Relaxed surfaces of CuAgZnSnTe4 (I-4)

Miller indices refer to the conventional cell with roughly a = 6.2 Å, c = 12.3 Å. A slab's termination, or an adsorbate's site, needn't be the most stable one. Unless it was free, the lattice is the bulk crystal's, which may come from another functional.

A (101) slab (3 Ag, 3 Cu, 3 Sn, 12 Te and 3 Zn atoms), relaxed in r2SCAN+rVV10 with the first 11 atoms held:
24
Lattice="6.2298 0 0 -3.1149 6.897 0 0 0 30.4864" pbc="T T F"
Te 4.626 2.145 11.521
Ag 0 6.829 12.17
Te 1.579 4.646 12.758
Zn 0 2.677 13.559
Te 1.604 0.719 14.338
Sn 3.115 5.422 14.949
Te 4.651 3.197 15.621
Cu 3.115 1.27 16.339
Te 1.511 6.228 17.079
Ag 0 4.015 17.728
Te 1.579 1.833 18.317
Te 4.56 0.678 7.308
Te 1.7 3.465 8.613
Zn 0.395 5.699 8.689
Sn -0.014 1.403 9.33
Te -1.703 6.016 10.165
Cu 3.026 3.992 10.719
Zn 3.085 6.8 19.11
Te -1.536 4.784 19.885
Sn 3.067 2.603 20.54
Te 4.56 0.309 21.195
Cu 0.355 4.821 21.509
Ag 0.025 1.972 22.301
Te 1.984 3.57 22.938

A (100) slab (4 Ag, 4 Cu, 4 Sn, 16 Te and 4 Zn atoms), relaxed in r2SCAN+rVV10:
32
Lattice="6.2298 0 0 0 12.3071 0 0 0 26.9532" pbc="T T F"
Te 4.209 5.423 7.014
Te 2.003 7.161 7.307
Sn 3.718 9.331 8.406
Zn 6.103 6.182 8.838
Ag 3.688 3.692 8.978
Cu 0.1 12.181 9.861
Te 4.536 1.454 10.308
Te 1.47 4.618 10.323
Te 1.81 10.532 10.294
Te 4.671 7.615 10.473
Cu 3.057 6.066 11.744
Zn 3.058 12.16 11.916
Sn 6.202 2.985 12.007
Ag 0.055 9.214 12.007
Te 4.565 4.756 13.408
Te 1.608 7.399 13.411
Te 1.507 1.246 13.542
Te 4.78 10.91 13.545
Ag 3.06 3.06 14.946
Sn 3.142 9.139 14.946
Zn 0.057 6.006 15.037
Cu 0.058 12.22 15.209
Te 4.674 1.461 16.48
Te 4.808 7.608 16.645
Te 1.645 10.772 16.63
Te 1.304 4.378 16.659
Cu 3.015 6.028 17.092
Ag 5.657 9.846 17.975
Zn 3.242 0.029 18.115
Sn 5.626 3.177 18.547
Te 1.112 1.008 19.646
Te 5.135 11.577 19.94

A (101) slab (6 Ag, 6 Cu, 6 Sn, 24 Te and 6 Zn atoms), relaxed in r2SCAN+rVV10 with the first 22 atoms held:
48
Lattice="7.5678 0 0 -2.4395 11.3552 0 0 0 31.0748" pbc="T T F"
Te 2.615 0.579 12.109
Te 5.179 6.257 12.109
Ag 1.22 2.867 12.758
Ag 3.784 8.545 12.758
Te 6.149 2.326 13.347
Te 1.145 8.004 13.347
Zn 5.004 4.576 14.148
Zn 0 10.254 14.148
Te 2.559 3.92 14.926
Te 5.123 9.597 14.926
Sn 6.223 0.607 15.537
Sn 1.22 6.285 15.537
Te 3.564 0.123 16.209
Te 6.128 5.801 16.209
Cu 2.439 2.316 16.927
Cu 5.004 7.994 16.927
Te 0.051 1.737 17.667
Te 2.615 7.415 17.667
Ag 6.223 4.025 18.317
Ag 1.22 9.703 18.317
Te 3.585 3.484 18.905
Te -1.419 9.162 18.905
Te 0.922 0.887 7.685
Te 3.835 6.957 7.782
Ag 3.363 1.664 8.122
Zn 0.332 2.954 9.086
Te -0.009 8.299 9.137
Zn 2.546 8.652 9.211
Te 5.275 2.883 9.383
Sn 3.872 5.266 9.903
Sn -1.198 10.636 10.034
Te 1.225 4.713 10.68
Te 3.663 10.407 10.719
Cu -0.044 6.936 11.315
Cu 4.942 1.262 11.365
Zn 7.446 0.038 19.739
Zn 2.56 5.749 19.776
Te 0.044 5.158 20.374
Te 2.539 10.806 20.471
Sn -1.373 7.438 21.128
Sn 3.69 1.87 21.199
Te 0.936 1.437 21.727
Cu 6.839 3.383 21.943
Te 3.614 6.806 21.913
Cu 2.084 8.802 21.9
Ag -0.845 10.539 22.864
Te 4.861 2.959 23.349
Te 0.101 8.173 23.354

A (112) slab (3 Ag, 3 Cu, 3 Sn, 12 Te and 3 Zn atoms), relaxed in r2SCAN+rVV10 with the first 8 atoms held:
24
Lattice="7.5678 0 0 0 8.8103 0 0 0 22.5818" pbc="T T F"
Cu 2.439 0 10.782
Ag 6.223 2.203 10.782
Zn 2.439 4.405 10.782
Sn 6.223 6.608 10.782
Te 3.585 2.154 11.58
Te 3.564 6.656 11.609
Te 0.051 0.018 11.721
Te 7.562 4.387 11.8
Sn 1.427 2.285 6.562
Ag 1.319 6.705 7.827
Zn 5.08 0.182 7.874
Cu 5.047 4.384 7.861
Te 6.191 6.633 7.933
Te 6.444 2.331 7.965
Te 2.56 0.221 8.216
Te 2.585 4.376 8.151
Sn 3.674 2.238 14.384
Cu 7.444 4.41 14.38
Ag 3.603 6.579 14.406
Zn 7.442 8.763 14.4
Te 0.997 2.243 15.25
Te 0.992 6.538 15.199
Te 5.07 4.43 15.366
Te 4.978 8.8 15.382

A (110) slab (3 Ag, 3 Cu, 3 Sn, 12 Te and 3 Zn atoms), relaxed in r2SCAN+rVV10 with the first 8 atoms held:
24
Lattice="7.5678 0 0 -2.4395 7.1638 0 0 0 25.4791" pbc="T T F"
Cu 0 0 11.623
Te 2.389 0.939 11.605
Zn 2.564 3.582 11.623
Te 5.009 4.6 11.641
Sn 3.784 0 13.826
Te 6.444 0.827 13.777
Ag -1.22 3.582 13.826
Te 1.419 4.38 13.874
Te 2.455 0.993 6.765
Te 5.02 4.475 7.21
Zn -1.972 7.026 7.819
Cu 2.884 3.193 7.868
Ag 3.522 0.185 9.127
Sn -1.191 3.545 9.418
Te 1.429 4.522 9.433
Te 6.285 0.764 9.543
Te 2.458 1.052 16.047
Cu 2.65 3.647 15.999
Zn 7.537 0.022 16.056
Te 5.053 4.515 16.063
Ag 1.786 6.85 17.583
Sn -1.034 3.601 18.307
Te 1.667 4.237 18.278
Te 6.589 0.792 18.36

A (110) slab (3 Ag, 3 Cu, 3 Sn, 12 Te and 3 Zn atoms), relaxed in r2SCAN+rVV10 with the first 8 atoms held:
24
Lattice="7.5678 0 0 -2.4395 7.1638 0 0 0 25.4791" pbc="T T F"
Cu 0 0 11.623
Te 2.389 0.939 11.605
Zn 2.564 3.582 11.623
Te 5.009 4.6 11.641
Sn 3.784 0 13.826
Te 6.444 0.827 13.777
Ag -1.22 3.582 13.826
Te 1.419 4.38 13.874
Te 2.421 1.018 6.772
Te 5.029 4.477 7.216
Zn -1.985 7.02 7.826
Cu 2.893 3.207 7.87
Ag 3.508 0.196 9.12
Sn -1.184 3.542 9.423
Te 1.429 4.533 9.436
Te 6.275 0.763 9.55
Te 2.456 1.054 16.039
Cu 2.639 3.649 16.007
Zn 7.55 0.031 16.052
Te 5.037 4.525 16.055
Ag 1.763 6.85 17.596
Sn -0.999 3.561 18.222
Te 1.666 4.244 18.296
Te 6.576 0.78 18.362

A (213) slab (5 Ag, 5 Cu, 5 Sn, 20 Te and 5 Zn atoms), relaxed in r2SCAN+rVV10 with the first 14 atoms held:
40
Lattice="7.5678 0 0 2.5642 13.6922 0 0 0 25.683" pbc="T T F"
Te 6.128 9.523 10.892
Ag 6.223 0.252 11.233
Te 2.615 11.59 11.569
Zn 2.439 2.378 11.81
Te 6.149 13.689 11.991
Sn 6.223 4.503 12.386
Te 7.562 2.094 12.787
Cu 2.439 6.629 12.962
Te 3.564 4.334 13.196
Ag 6.223 8.755 13.538
Te 7.619 6.401 13.873
Zn 2.439 10.881 14.114
Te 3.585 8.5 14.295
Sn 6.223 13.007 14.691
Sn 1.367 1.055 7.219
Te 8.885 10.399 7.377
Zn 7.508 12.517 7.942
Te 4.969 12.227 8.061
Te 6.313 0.941 8.517
Cu 4.963 2.961 8.971
Te 2.501 2.822 9.225
Ag 1.218 5.147 9.418
Te 6.095 5.123 9.599
Sn 8.8 9.749 9.99
Zn 4.997 7.402 10.089
Te 2.465 7.276 10.468
Cu 4.971 11.872 10.584
Te 7.577 10.564 15.105
Cu 7.241 1.569 15.282
Te 3.493 12.935 15.43
Ag 3.517 3.391 15.823
Te 4.975 1.093 16.326
Zn 7.458 5.46 16.384
Te 0.97 3.143 16.753
Sn 3.628 7.558 16.958
Cu 7.049 9.226 17.158
Te 4.991 5.182 17.321
Ag 4.175 11.235 17.301
Te 8.571 7.357 17.879
Te 5.042 9.213 18.691

A (123) slab (5 Ag, 5 Cu, 5 Sn, 20 Te and 5 Zn atoms), relaxed in r2SCAN+rVV10 with the first 15 atoms held:
40
Lattice="7.5678 0 0 -2.5642 13.6922 0 0 0 25.7588" pbc="T T F"
Te 2.264 6.8 10.742
Sn 3.659 9.189 11.068
Te 6.298 4.775 11.438
Cu -0.125 7.063 11.644
Te 2.32 2.562 11.81
Ag 3.659 4.937 12.221
Te 6.319 0.422 12.588
Zn -0.125 2.811 12.797
Te -0.3 11.988 13.047
Sn 3.659 0.685 13.373
Te 3.734 9.964 13.743
Cu 4.879 12.252 13.949
Te -0.244 7.751 14.114
Ag 1.095 10.126 14.525
Te 3.755 5.611 14.892
Te 4.832 5.467 7.132
Te 1.213 3.449 7.855
Te 4.747 1.358 8.438
Ag 5.824 7.45 8.502
Zn 2.701 5.407 8.61
Te -1.216 13.143 8.789
Sn 6.174 3.671 8.855
Cu 2.382 1.694 9.373
Te 2.4 11.011 9.446
Ag 3.849 13.371 9.877
Te -1.169 9.099 10.433
Zn 0.018 11.63 10.421
Zn 4.915 8.042 15.19
Te -0.182 3.47 15.366
Cu 4.92 3.57 15.665
Sn 1.098 5.951 15.773
Te 3.808 1.367 16.14
Ag 1.108 1.301 16.292
Te 4.905 12.619 16.491
Zn 2.381 12.786 16.776
Te 1.076 10.671 17.284
Te 4.856 8.428 17.758
Cu 2.332 8.55 17.863
Te 0.824 6.659 18.374
Sn -1.574 10.929 18.595

A (103) slab (3 Ag, 3 Cu, 3 Sn, 12 Te and 3 Zn atoms), relaxed in r2SCAN+rVV10 with the first 10 atoms held:
24
Lattice="6.2298 0 0 -3.1149 11.1888 0 0 0 24.1567" pbc="T T F"
Te 1.536 8.798 10.104
Sn 0 11.062 10.626
Te 4.719 2.081 11.186
Zn 3.115 4.167 11.483
Te -1.536 6.274 11.766
Ag 3.115 8.461 12.339
Te -1.604 10.704 12.875
Cu 0 1.566 13.196
Te 1.536 3.595 13.53
Sn 0 5.859 14.052
Te -1.258 7.437 7.412
Te 1.684 0.319 8.276
Sn 4.521 4.807 8.29
Zn 3.569 9.242 8.589
Ag 0.39 2.527 9.262
Te 1.791 4.894 9.324
Cu -0.078 6.746 9.631
Te 1.451 8.164 14.531
Zn -0.071 10.335 14.998
Ag 3.7 3.466 15.253
Te 5.059 0.847 15.377
Cu 3.591 8.008 15.863
Te -1.512 5.765 16.338
Te -2.186 10.327 16.661

A (114) slab (5 Ag, 5 Cu, 5 Sn, 20 Te and 5 Zn atoms), relaxed in r2SCAN+rVV10 with the first 16 atoms held:
40
Lattice="8.8103 0 0 4.4051 10.7465 0 0 0 25.7509" pbc="T T F"
Te 2.154 0.696 10.877
Te 6.656 0.726 10.856
Sn 2.203 3.48 10.984
Ag 6.608 3.48 10.984
Zn 4.405 7.047 12.245
Cu 8.81 7.047 12.245
Te 8.792 4.482 12.334
Te 4.423 4.403 12.39
Te 10.965 7.831 13.399
Te 6.656 7.861 13.379
Ag 6.608 10.615 13.506
Sn 11.013 10.615 13.506
Cu 4.405 3.436 14.767
Zn 8.81 3.436 14.767
Te 8.828 0.791 14.912
Te 4.387 0.871 14.857
Te 8.005 0.747 7.317
Te 5.132 0.806 7.26
Cu 4.486 3.102 7.934
Zn 8.52 3.171 7.976
Sn 6.581 7.486 7.99
Te 2.172 4.171 8.244
Te 6.449 4.615 8.429
Ag 10.976 6.808 9.046
Zn 8.855 10.654 9.666
Cu 13.185 10.689 9.659
Te 4.427 8.096 9.811
Te 8.69 8.024 9.871
Te 6.541 4.306 15.865
Te 2.239 4.14 15.995
Ag 11.023 6.939 16.046
Sn 6.548 7.16 16.097
Zn 8.949 10.521 17.279
Te 4.311 8.092 17.44
Cu 13.164 10.681 17.388
Te 8.829 7.858 17.459
Ag 7.177 2.42 17.688
Sn 9.883 2.836 18.317
Te 2.246 0.345 18.554
Te 6.609 0.108 18.849

A (102) slab (5 Ag, 5 Cu, 5 Sn, 20 Te and 5 Zn atoms), relaxed in r2SCAN+rVV10 with the first 8 atoms held:
40
Lattice="6.2298 0 0 0 17.5131 0 0 0 23.4073" pbc="T T F"
Te 1.579 2.014 11.578
Te 1.536 10.704 11.644
Ag 0 4.27 11.713
Cu 0 8.649 11.713
Sn 0 13.027 11.713
Zn 0 17.405 11.713
Te 1.511 6.575 11.799
Te 1.604 15.301 11.829
Te 1.516 14.958 6.927
Te 1.855 11.051 7.084
Te 1.755 2.176 7.241
Te 1.644 6.37 7.211
Ag 0.552 8.829 7.858
Cu 0.456 12.934 7.946
Sn 0.572 17.285 7.912
Zn 0.422 4.265 8.066
Ag 2.852 15.236 9.34
Zn 2.972 10.892 9.372
Te 4.635 13.01 9.42
Cu 3.051 2.014 9.468
Te 4.564 4.115 9.538
Sn 3.161 6.554 9.521
Te 4.721 8.835 9.635
Te 4.622 17.471 9.599
Te 4.605 8.637 13.705
Zn 3.138 6.395 13.87
Te 4.673 17.225 13.859
Sn 3.126 2.022 13.953
Te 4.72 4.331 13.994
Ag 2.956 10.896 14.036
Te 4.55 13.202 13.962
Cu 2.94 15.303 14.045
Cu 0.524 4.236 15.445
Sn 0.406 8.67 15.53
Zn 0.406 13.239 15.48
Ag 0.669 17.199 15.485
Te 1.723 6.334 16.121
Te 1.663 2.151 16.249
Te 1.489 10.99 16.413
Te 1.958 14.986 16.371

A (211) slab (4 Ag, 4 Cu, 4 Sn, 16 Te and 4 Zn atoms), relaxed in r2SCAN+rVV10 with the first 12 atoms held:
32
Lattice="7.5678 0 0 -0.1247 11.6136 0 0 0 24.9926" pbc="T T F"
Te 6.298 10.058 10.652
Ag 3.659 10.778 10.999
Te 4.828 5.752 11.339
Cu 2.439 6.628 11.679
Te 3.879 1.695 12.089
Sn 1.22 2.479 12.358
Te 2.32 9.008 12.635
Zn 7.443 9.943 13.037
Te 1.294 5.073 13.369
Ag 6.223 5.793 13.717
Te 7.392 0.767 14.056
Cu 5.004 1.643 14.396
Te 4.699 6.846 7.36
Te 4.322 4.041 7.684
Te 2.665 10.842 8.335
Zn 2.68 8.35 8.408
Ag 1.911 3.84 8.821
Te 1.224 6.481 9.403
Cu 0.56 11.357 9.544
Sn 6.232 7.447 9.714
Te -0.024 2.234 9.847
Zn 5.018 3.364 10.239
Te 6.14 8.403 14.652
Sn 3.498 9.269 15.158
Te 4.909 3.978 15.399
Zn 2.516 4.971 15.785
Ag 1.653 1.353 15.981
Te 4.033 0.133 16.242
Cu 0.116 7.591 16.376
Te 2.498 7.385 16.956
Sn 6.708 5.309 17.073
Te 1.227 3.524 17.562

A (110) slab (6 Ag, 6 Cu, 6 Sn, 24 Te and 6 Zn atoms), relaxed in r2SCAN+rVV10:
48
Lattice="8.8103 0 0 0 12.3071 0 0 0 27.6513" pbc="T T F"
Te 6.712 4.809 7.012
Te 2.251 4.633 7.257
Cu 0.051 5.692 7.895
Zn 4.542 5.708 7.947
Sn 6.601 9.585 8.926
Ag 6.623 3.192 9.214
Te 4.442 1.424 9.319
Te 8.745 1.376 9.411
Sn 2.161 2.996 9.507
Te 8.718 7.653 9.456
Te 4.515 7.687 9.609
Ag 2.191 8.966 9.98
Te 6.661 10.864 11.536
Zn 4.533 0.113 11.561
Cu 8.71 0.111 11.6
Te 6.562 4.728 11.571
Zn 8.798 6.168 11.627
Te 2.138 11.095 11.637
Te 2.258 4.789 11.679
Cu 4.441 6.166 11.671
Te 0.019 1.446 13.792
Te 4.436 7.591 13.788
Sn 2.211 9.291 13.792
Ag 6.614 9.286 13.789
Te 4.375 1.437 13.864
Ag 2.196 3.133 13.862
Sn 6.599 3.137 13.859
Te 8.791 7.6 13.859
Zn 0.012 0.014 16.024
Cu 4.37 0.012 15.981
Te 6.672 4.942 16.015
Te 6.552 10.943 15.972
Te 2.149 4.71 16.115
Cu 0.1 6.264 16.051
Zn 4.277 6.266 16.09
Te 2.248 10.882 16.08
Ag 6.619 2.812 17.671
Te 4.295 1.534 18.042
Sn 6.649 9.15 18.144
Te 0.093 1.499 18.195
Te 0.065 7.53 18.241
Te 4.368 7.578 18.332
Ag 2.187 9.346 18.437
Sn 2.209 3.432 18.726
Zn 4.268 11.862 19.704
Cu 8.76 11.845 19.757
Te 6.56 10.787 20.394
Te 2.098 10.963 20.64
